Relaxed structures: Pnma CaTiO3(001) on R-3m KPrO2(10-14)

2 cells of CaTiO3(001) on 3 of KPrO2(10-14), with [010] along [20-2-1]; the film is strained by +0.5% and −1.6% in the plane and +0.4% along its normal. The learned potential PET-MAD placed the film on the substrate, for up to three pairs of terminations. DFT then relaxed up to 6 Å on each side of the interface, with the rest of the substrate held and the rest of the film rigid, and the same atoms of each slab alone.

The interface (28 Ca, 21 K, 126 O, 21 Pr and 28 Ti atoms), relaxed in r2SCAN+rVV10:
224
Lattice="0 7.5 0 -10.9412 0 0 0 0 50.4" pbc="T T F"
K -10.937 4.317 6.925
K -7.289 4.317 6.925
K -3.642 4.317 6.925
O -9.12 6.493 7.037
O -5.473 6.493 7.037
O -1.826 6.493 7.037
Pr -7.297 0.465 7.103
Pr -3.65 0.465 7.103
Pr -0.003 0.465 7.103
O -9.119 2.133 7.291
O -5.472 2.133 7.291
O -1.825 2.133 7.291
O -7.293 0.746 9.453
O -3.646 0.746 9.453
O 0.001 0.746 9.453
Pr -9.121 2.377 9.66
Pr -5.474 2.377 9.66
Pr -1.827 2.377 9.66
K -9.115 6.088 9.716
K -5.468 6.088 9.716
K -1.821 6.088 9.716
O -7.295 3.954 9.903
O -3.647 3.954 9.903
O 0 3.954 9.903
O -9.118 2.56 12.155
O -5.471 2.56 12.155
O -1.824 2.56 12.155
K -7.294 0.406 12.344
K -3.647 0.406 12.344
K 0 0.406 12.344
Pr -7.294 4.156 12.344
Pr -3.647 4.156 12.344
Pr 0 4.156 12.344
O -9.118 5.753 12.533
O -5.471 5.753 12.533
O -1.824 5.753 12.533
O -7.294 4.333 14.769
O -3.647 4.333 14.769
O 0 4.333 14.769
K -9.118 2.18 14.958
K -5.471 2.18 14.958
K -1.824 2.18 14.958
Pr -9.118 5.93 14.958
Pr -5.471 5.93 14.958
Pr -1.824 5.93 14.958
O -7.294 0.026 15.147
O -3.647 0.026 15.147
O 0 0.026 15.147
O -9.118 6.107 17.383
O -5.471 6.107 17.383
O -1.824 6.107 17.383
Pr -7.294 0.203 17.571
Pr -3.647 0.203 17.571
Pr 0 0.203 17.571
K -7.294 3.953 17.571
K -3.647 3.953 17.571
K 0 3.953 17.571
O -9.118 1.8 17.761
O -5.471 1.8 17.761
O -1.824 1.8 17.761
O -3.629 0.345 20.003
O -7.304 0.355 19.997
O 0 0.397 19.993
K -9.079 5.708 20.12
K -5.472 5.695 20.106
Pr -1.826 1.947 20.209
Pr -9.11 1.963 20.178
K -1.856 5.715 20.215
Pr -5.467 1.953 20.265
O -0.012 3.593 20.408
O -7.26 3.552 20.496
O -3.655 3.562 20.543
O -5.476 1.996 22.579
O -9.174 2.117 22.553
O -1.748 2.121 22.625
O -8.994 5.256 22.62
Pr -10.902 3.899 22.695
K -7.541 0.012 22.884
O -1.872 5.241 22.855
K -10.878 0.01 23.036
Pr -3.519 3.498 23.004
Pr -7.455 3.555 22.955
K -3.457 7.447 22.969
O -5.71 3.979 24.696
O -8.5 3.89 25.299
O -2.944 3.873 25.332
O -8.36 0.329 25.401
O -2.881 0.439 25.435
O -10.415 5.929 25.775
O -4.755 6.051 25.931
Ti -4.58 4.078 26.139
Ca -7.166 5.835 26.114
Ca -1.889 5.869 26.15
O -10.343 2.147 26.324
Ca -7.12 2.212 26.346
Ti -9.863 0.235 26.387
Ca -1.739 2.187 26.412
Ti -9.925 4.125 26.387
Ti -4.352 0.296 26.47
O -4.78 2.156 26.608
O -6.297 0.075 27.449
O -0.774 4.25 27.42
O -0.814 0.063 27.464
O -6.239 4.295 27.497
O -9.021 4.376 27.912
O -3.496 4.367 27.92
O -9.073 0.028 27.982
O -3.555 0.024 28.056
O -7.575 2.196 28.578
O -2.048 2.181 28.656
Ti -7.306 0.314 29.019
Ti -1.826 0.314 29.038
Ti -7.315 4.05 29.047
Ti -1.946 4.091 28.973
Ca -4.867 5.874 28.99
Ca -9.894 2.195 29.104
Ca -4.392 2.211 29.055
Ca -10.366 5.902 29.058
O -7.276 5.938 29.447
O -1.769 5.935 29.464
O -5.81 0.648 30.148
O -0.317 0.625 30.168
O -5.806 3.741 30.16
O -0.308 3.771 30.166
O -8.537 0.638 30.596
O -3.055 0.621 30.63
O -8.525 3.757 30.582
O -3.077 3.762 30.59
O -9.979 5.945 31.297
O -4.508 5.945 31.297
Ti -10.095 0.319 31.724
Ti -4.625 0.319 31.724
Ca -7.139 2.196 31.683
Ca -1.669 2.196 31.683
Ti -10.095 4.07 31.725
Ti -4.625 4.07 31.725
Ca -7.582 5.946 31.768
Ca -2.111 5.946 31.768
O -10.211 2.195 32.152
O -4.74 2.195 32.152
O -6.199 0.011 32.864
O -0.728 0.011 32.864
O -6.199 4.378 32.861
O -0.729 4.378 32.861
O -8.931 0.011 33.28
O -3.461 0.011 33.28
O -8.932 4.378 33.28
O -3.461 4.378 33.28
O -7.474 2.195 33.992
O -2.004 2.195 33.992
Ti -7.359 0.32 34.419
Ti -1.888 0.32 34.419
Ti -7.359 4.071 34.419
Ti -1.889 4.071 34.419
Ca -10.315 5.944 34.377
Ca -4.844 5.944 34.377
Ca -9.872 2.194 34.46
Ca -4.402 2.194 34.46
O -7.243 5.945 34.848
O -1.772 5.945 34.848
O -5.785 0.628 35.558
O -0.315 0.628 35.558
O -5.784 3.762 35.556
O -0.313 3.762 35.556
O -8.523 0.628 35.972
O -3.052 0.628 35.972
O -8.522 3.762 35.972
O -3.052 3.762 35.972
O -9.979 5.945 36.683
O -4.508 5.945 36.683
Ti -10.095 0.319 37.111
Ti -4.625 0.319 37.111
Ca -7.139 2.196 37.07
Ca -1.669 2.196 37.07
Ti -10.095 4.07 37.111
Ti -4.625 4.07 37.111
Ca -7.582 5.946 37.154
Ca -2.111 5.946 37.154
O -10.211 2.195 37.539
O -4.74 2.195 37.539
O -6.199 0.011 38.25
O -0.728 0.011 38.25
O -6.199 4.378 38.248
O -0.729 4.378 38.248
O -8.931 0.002 38.666
O -3.46 0.002 38.666
O -8.931 4.388 38.666
O -3.461 4.388 38.666
O -7.479 2.195 39.395
O -2.008 2.195 39.395
Ti -7.434 0.318 39.83
Ti -1.964 0.318 39.83
Ca -9.88 2.195 39.812
Ca -4.41 2.195 39.812
Ti -7.435 4.073 39.831
Ti -1.964 4.073 39.831
Ca -10.342 5.944 39.754
Ca -4.871 5.944 39.754
O -7.196 5.945 40.23
O -1.726 5.945 40.23
O -5.697 0.583 40.86
O -0.226 0.583 40.86
O -5.697 3.807 40.859
O -0.226 3.807 40.859
O -8.479 0.531 41.368
O -3.008 0.531 41.368
O -8.479 3.861 41.367
O -3.009 3.861 41.367
Ti -10.406 0.372 42.491
Ti -4.935 0.372 42.491
Ti -10.406 4.021 42.491
Ti -4.936 4.021 42.491
O -9.927 5.946 42.507
Ca -7.595 5.947 42.491
O -4.457 5.946 42.507
Ca -2.124 5.947 42.491
Ca -7.559 2.196 42.71
Ca -2.088 2.196 42.71
O -9.903 2.196 42.983
O -4.432 2.196 42.983
O -6.43 0.259 43.406
O -0.96 0.259 43.406
O -6.432 4.133 43.405
O -0.961 4.133 43.405

The strained slab of Pnma CaTiO3(001) alone (28 Ca, 84 O and 28 Ti atoms), relaxed in r2SCAN+rVV10:
140
Lattice="0 7.5 0 -10.9412 0 0 0 0 32" pbc="T T F"
O -8.3 0.424 7.014
O -2.83 0.425 7.014
O -8.3 4.051 7.014
O -2.83 4.05 7.014
O -10.302 5.987 7.443
O -4.832 5.988 7.444
Ca -7.173 5.987 7.708
Ca -1.703 5.987 7.709
Ti -9.794 0.309 7.929
Ti -4.324 0.31 7.929
O -10.26 2.237 7.926
Ca -7.131 2.238 7.932
O -4.79 2.237 7.926
Ca -1.66 2.237 7.932
Ti -9.794 4.165 7.929
Ti -4.324 4.165 7.93
O -6.247 0.157 9.044
O -0.777 0.157 9.044
O -6.248 4.317 9.044
O -0.777 4.318 9.044
O -9.029 0.094 9.559
O -3.558 0.095 9.559
O -9.029 4.38 9.559
O -3.558 4.38 9.559
O -7.535 2.237 10.187
O -2.064 2.237 10.187
Ti -7.29 0.367 10.594
Ti -1.819 0.366 10.594
Ti -7.29 4.108 10.594
Ti -1.819 4.107 10.594
Ca -10.325 5.986 10.6
Ca -4.855 5.987 10.6
Ca -9.848 2.237 10.659
Ca -4.377 2.237 10.66
O -7.249 5.987 11.018
O -1.778 5.987 11.018
O -5.786 0.679 11.74
O -0.315 0.68 11.74
O -5.786 3.794 11.739
O -0.315 3.794 11.739
O -8.522 0.674 12.179
O -3.051 0.674 12.179
O -8.522 3.799 12.179
O -3.051 3.799 12.179
O -9.959 5.987 12.874
O -4.488 5.987 12.874
Ti -10.075 0.361 13.302
Ti -4.605 0.361 13.302
Ca -7.119 2.237 13.261
Ca -1.649 2.237 13.261
Ti -10.075 4.112 13.302
Ti -4.605 4.112 13.302
Ca -7.562 5.987 13.345
Ca -2.091 5.987 13.345
O -10.191 2.237 13.73
O -4.72 2.237 13.73
O -6.179 0.053 14.441
O -0.708 0.053 14.441
O -6.179 4.42 14.439
O -0.709 4.42 14.439
O -8.912 0.053 14.857
O -3.441 0.053 14.857
O -8.912 4.42 14.857
O -3.441 4.42 14.857
O -7.454 2.237 15.57
O -1.984 2.237 15.57
Ti -7.339 0.361 15.996
Ti -1.868 0.361 15.996
Ca -9.852 2.236 16.037
Ca -4.382 2.236 16.037
Ti -7.339 4.112 15.997
Ti -1.869 4.112 15.997
Ca -10.295 5.986 15.954
Ca -4.824 5.986 15.954
O -7.223 5.986 16.425
O -1.752 5.986 16.425
O -5.766 0.67 17.136
O -0.295 0.67 17.136
O -5.764 3.804 17.133
O -0.293 3.804 17.133
O -8.503 0.67 17.549
O -3.032 0.67 17.549
O -8.502 3.804 17.55
O -3.032 3.804 17.55
O -9.959 5.987 18.261
O -4.488 5.987 18.261
Ca -7.119 2.237 18.647
Ca -1.649 2.237 18.647
Ti -10.075 0.361 18.688
Ti -4.605 0.361 18.688
Ti -10.075 4.112 18.689
Ti -4.605 4.112 18.689
Ca -7.562 5.987 18.732
Ca -2.091 5.987 18.732
O -10.191 2.237 19.116
O -4.72 2.237 19.116
O -6.179 0.053 19.827
O -0.708 0.053 19.827
O -6.179 4.42 19.825
O -0.709 4.42 19.825
O -8.911 0.044 20.243
O -3.44 0.044 20.243
O -8.911 4.429 20.243
O -3.441 4.429 20.243
O -7.459 2.237 20.973
O -1.988 2.237 20.973
Ca -10.322 5.986 21.331
Ca -4.851 5.986 21.331
Ti -7.415 0.36 21.407
Ti -1.944 0.36 21.407
Ca -9.86 2.236 21.389
Ca -4.39 2.236 21.389
Ti -7.415 4.115 21.408
Ti -1.945 4.115 21.408
O -7.176 5.986 21.808
O -1.706 5.986 21.808
O -5.677 0.625 22.438
O -0.206 0.625 22.438
O -5.677 3.848 22.436
O -0.206 3.848 22.436
O -8.459 0.572 22.945
O -2.988 0.572 22.945
O -8.459 3.902 22.945
O -2.989 3.902 22.945
Ti -10.386 0.414 24.069
Ti -4.915 0.414 24.069
Ti -10.386 4.062 24.068
Ti -4.916 4.062 24.068
O -9.908 5.988 24.084
Ca -7.575 5.989 24.068
O -4.437 5.988 24.084
Ca -2.104 5.989 24.068
Ca -7.539 2.238 24.288
Ca -2.068 2.238 24.288
O -9.883 2.237 24.561
O -4.412 2.237 24.561
O -6.41 0.3 24.983
O -0.94 0.3 24.983
O -6.412 4.175 24.982
O -0.941 4.175 24.982
